Relaxed structures: Fm-3m Al(111) on I222 Ag2BaSnS4(001)

15 cells of Al(111) on 2 of Ag2BaSnS4(001), with [13-4] along [110]; the film is strained by −2.1% and −2.6% in the plane and +2.1% along its normal. The learned potential PET-MAD placed the film on the substrate, for up to three pairs of terminations. DFT then relaxed up to 6 Å on each side of the interface, with the rest of the substrate held and the rest of the film rigid, and the same atoms of each slab alone.

The interface (Ag24Al90Ba12S48Sn12), relaxed in r2SCAN+rVV10:
186
Lattice="6.8451 7.1502 0 -6.8451 7.1502 0 0 0 50.4" pbc="T T F"
S -4.937 5.763 6.505
S 1.908 5.763 6.505
S -1.927 8.564 6.506
S 4.918 8.564 6.506
Ag -0.009 0.015 6.574
Ag -0.009 7.165 6.574
Sn -3.429 7.159 7.751
Sn 3.416 7.159 7.751
Ba 0.001 3.582 8.014
Ba 0.001 10.732 8.014
S -2.082 5.752 9.209
S 4.763 5.752 9.209
S -4.769 8.562 9.221
S 2.076 8.562 9.221
Ag -0.001 0.006 9.531
Ag -0.001 7.156 9.531
Ag -3.425 3.58 10.341
Ag 3.42 3.58 10.341
S -1.383 2.164 10.567
S 1.377 4.994 10.569
S -1.383 9.314 10.567
S 1.376 12.144 10.569
Sn 0 3.575 11.925
Ba -3.423 7.15 11.925
Ba 3.423 7.15 11.925
Sn 0 10.725 11.925
S 1.39 2.184 13.304
S -1.39 4.966 13.304
S 1.39 9.334 13.304
S -1.39 12.116 13.304
Ag -3.423 3.575 13.448
Ag 3.423 3.575 13.448
Ag 0 0 14.446
Ag 0 7.15 14.446
S -4.813 5.759 14.591
S 2.032 5.759 14.591
S -2.032 8.541 14.591
S 4.813 8.541 14.591
Ba 0 3.575 15.97
Sn -3.423 7.15 15.97
Sn 3.423 7.15 15.97
Ba 0 10.725 15.97
S -2.032 5.759 17.349
S 4.813 5.759 17.349
S -4.813 8.541 17.349
S 2.032 8.541 17.349
Ag 0 0 17.493
Ag 0 7.15 17.493
Ag -3.423 3.575 18.491
Ag 3.423 3.575 18.491
S -1.39 2.184 18.636
S 1.39 4.966 18.636
S -1.39 9.334 18.636
S 1.39 12.116 18.636
Sn 0 3.575 20.014
Ba -3.423 7.15 20.014
Ba 3.423 7.15 20.014
Sn 0 10.725 20.014
S 1.39 2.184 21.393
S -1.39 4.966 21.393
S 1.39 9.334 21.393
S -1.39 12.116 21.393
Ag -3.423 3.575 21.538
Ag 3.423 3.575 21.538
Ag 0 0 22.536
Ag 0 7.15 22.536
S -4.813 5.759 22.68
S 2.032 5.759 22.68
S -2.032 8.541 22.68
S 4.813 8.541 22.68
Ba 0 3.575 24.059
Sn -3.423 7.15 24.059
Sn 3.423 7.15 24.059
Ba 0 10.725 24.059
S -1.993 5.729 25.382
S -4.873 8.568 25.361
S 4.779 5.744 25.457
S 2.008 8.487 25.472
Ag 6.737 7.247 25.636
Ag 0.126 6.925 25.755
S -1.532 9.451 26.629
S 1.525 11.993 26.562
Ag -3.232 3.521 26.711
Ag 3.2 3.622 26.776
S -1.286 2.113 27.085
S 1.204 4.921 27.313
Ba -3.487 7.132 27.798
Sn 0.002 10.747 27.944
Ba 3.388 7.128 28.082
Sn -0.092 3.393 28.939
S -0.991 12.499 29.318
S 1.194 9.185 29.374
S -1.919 5.276 29.508
S -4.618 9.225 29.565
Ag 3.063 10.806 29.819
Ag -2.82 10.853 29.838
Al 0.686 9.562 31.733
Al -0.694 11.991 31.685
Al -2.058 4.871 31.799
Al -0.692 2.435 31.899
Al 2.068 2.389 31.853
Al 2.005 11.963 32.135
Al 0.681 4.798 32.154
Al 3.385 4.84 32.189
Al -6.193 7.209 32.218
Al -0.671 7.206 32.227
Al 2.044 7.21 32.161
Al 4.786 7.175 32.156
Al 3.452 9.543 32.166
Al -2.012 9.575 32.171
Al -3.417 7.201 32.253
Al -0.715 0.809 34.51
Al -2.058 3.206 34.471
Al 0.668 3.17 34.479
Al -3.431 5.557 34.497
Al -0.713 5.563 34.52
Al 2.031 5.579 34.525
Al 4.782 5.566 34.492
Al -4.811 7.966 34.543
Al 0.668 7.976 34.522
Al 3.404 7.959 34.521
Al -3.451 10.335 34.499
Al 2.02 10.334 34.47
Al -0.699 10.359 34.49
Al 0.657 12.722 34.513
Al -2.067 7.948 34.569
Al 0.672 1.587 36.872
Al -3.435 3.97 36.872
Al -0.697 3.97 36.872
Al 2.041 3.97 36.872
Al -4.804 6.353 36.872
Al -2.066 6.353 36.872
Al 0.672 6.353 36.872
Al 3.41 6.353 36.872
Al -3.435 8.737 36.872
Al -0.697 8.737 36.872
Al 2.041 8.737 36.872
Al 4.779 8.737 36.872
Al -2.066 11.12 36.872
Al 0.672 11.12 36.872
Al -0.697 13.504 36.872
Al -0.697 2.381 39.215
Al 2.041 2.381 39.215
Al -2.066 4.764 39.215
Al 0.672 4.764 39.215
Al 3.41 4.764 39.215
Al -6.173 7.148 39.215
Al -3.435 7.148 39.215
Al -0.697 7.148 39.215
Al 2.041 7.148 39.215
Al 4.779 7.148 39.215
Al -2.066 9.531 39.215
Al 0.672 9.531 39.215
Al 3.41 9.531 39.215
Al -0.697 11.915 39.215
Al 2.041 11.915 39.215
Al -0.694 0.793 41.556
Al -2.063 3.176 41.556
Al 0.675 3.176 41.556
Al -3.432 5.56 41.556
Al -0.694 5.56 41.556
Al 2.044 5.56 41.556
Al 4.782 5.56 41.556
Al -4.801 7.943 41.556
Al -2.063 7.943 41.556
Al 0.675 7.943 41.556
Al 3.413 7.943 41.556
Al -3.432 10.327 41.556
Al -0.694 10.327 41.556
Al 2.044 10.327 41.556
Al 0.675 12.71 41.556
Al 0.674 1.593 43.919
Al -3.433 3.976 43.919
Al -0.695 3.976 43.919
Al 2.043 3.976 43.919
Al -4.802 6.359 43.919
Al -2.064 6.359 43.919
Al 0.674 6.359 43.919
Al 3.412 6.359 43.919
Al -3.433 8.743 43.919
Al -0.695 8.743 43.919
Al 2.043 8.743 43.919
Al 4.781 8.743 43.919
Al -2.064 11.126 43.919
Al 0.674 11.126 43.919
Al -0.695 13.509 43.919

The strained slab of Fm-3m Al(111) alone (Al90), relaxed in r2SCAN+rVV10:
90
Lattice="6.8451 7.1502 0 -6.8451 7.1502 0 0 0 25.6" pbc="T T F"
Al -0.728 2.38 6.88
Al 2.01 2.381 6.88
Al -2.097 4.764 6.88
Al 0.641 4.764 6.88
Al 3.379 4.764 6.88
Al -6.204 7.147 6.88
Al -3.466 7.148 6.88
Al -0.728 7.147 6.88
Al 2.01 7.147 6.88
Al 4.748 7.147 6.88
Al -2.097 9.531 6.88
Al 0.641 9.531 6.88
Al 3.379 9.531 6.88
Al -0.728 11.914 6.88
Al 2.01 11.914 6.88
Al -0.728 0.793 9.278
Al -2.097 3.177 9.278
Al 0.641 3.177 9.278
Al -3.467 5.56 9.278
Al -0.728 5.56 9.278
Al 2.01 5.56 9.278
Al 4.748 5.56 9.278
Al -4.836 7.943 9.278
Al -2.098 7.943 9.278
Al 0.641 7.943 9.278
Al 3.379 7.943 9.278
Al -3.466 10.327 9.278
Al -0.728 10.327 9.278
Al 2.01 10.327 9.278
Al 0.641 12.71 9.278
Al 0.641 1.586 11.626
Al -3.466 3.97 11.626
Al -0.728 3.97 11.626
Al 2.01 3.97 11.626
Al -4.835 6.353 11.626
Al -2.097 6.353 11.626
Al 0.641 6.353 11.626
Al 3.379 6.353 11.626
Al -3.466 8.737 11.626
Al -0.728 8.737 11.626
Al 2.01 8.737 11.626
Al 4.748 8.737 11.626
Al -2.097 11.12 11.626
Al 0.641 11.12 11.626
Al -0.728 13.503 11.626
Al -0.728 2.381 13.97
Al 2.01 2.381 13.97
Al -2.097 4.764 13.97
Al 0.641 4.764 13.97
Al 3.379 4.764 13.97
Al -6.204 7.148 13.97
Al -3.466 7.148 13.97
Al -0.728 7.148 13.97
Al 2.01 7.148 13.97
Al 4.748 7.148 13.97
Al -2.097 9.531 13.97
Al 0.641 9.531 13.97
Al 3.379 9.531 13.97
Al -0.728 11.914 13.97
Al 2.01 11.914 13.97
Al -0.724 0.793 16.311
Al -2.093 3.176 16.311
Al 0.645 3.176 16.311
Al -3.462 5.56 16.311
Al -0.724 5.56 16.311
Al 2.014 5.56 16.311
Al 4.752 5.56 16.311
Al -4.831 7.943 16.311
Al -2.093 7.943 16.311
Al 0.645 7.943 16.311
Al 3.383 7.943 16.311
Al -3.462 10.326 16.311
Al -0.724 10.326 16.311
Al 2.014 10.326 16.311
Al 0.645 12.71 16.311
Al 0.644 1.592 18.674
Al -3.463 3.976 18.674
Al -0.725 3.976 18.674
Al 2.013 3.976 18.674
Al -4.832 6.359 18.674
Al -2.094 6.359 18.674
Al 0.644 6.359 18.674
Al 3.382 6.359 18.674
Al -3.463 8.742 18.674
Al -0.725 8.742 18.674
Al 2.013 8.742 18.674
Al 4.751 8.742 18.674
Al -2.094 11.126 18.674
Al 0.644 11.126 18.674
Al -0.725 13.509 18.674
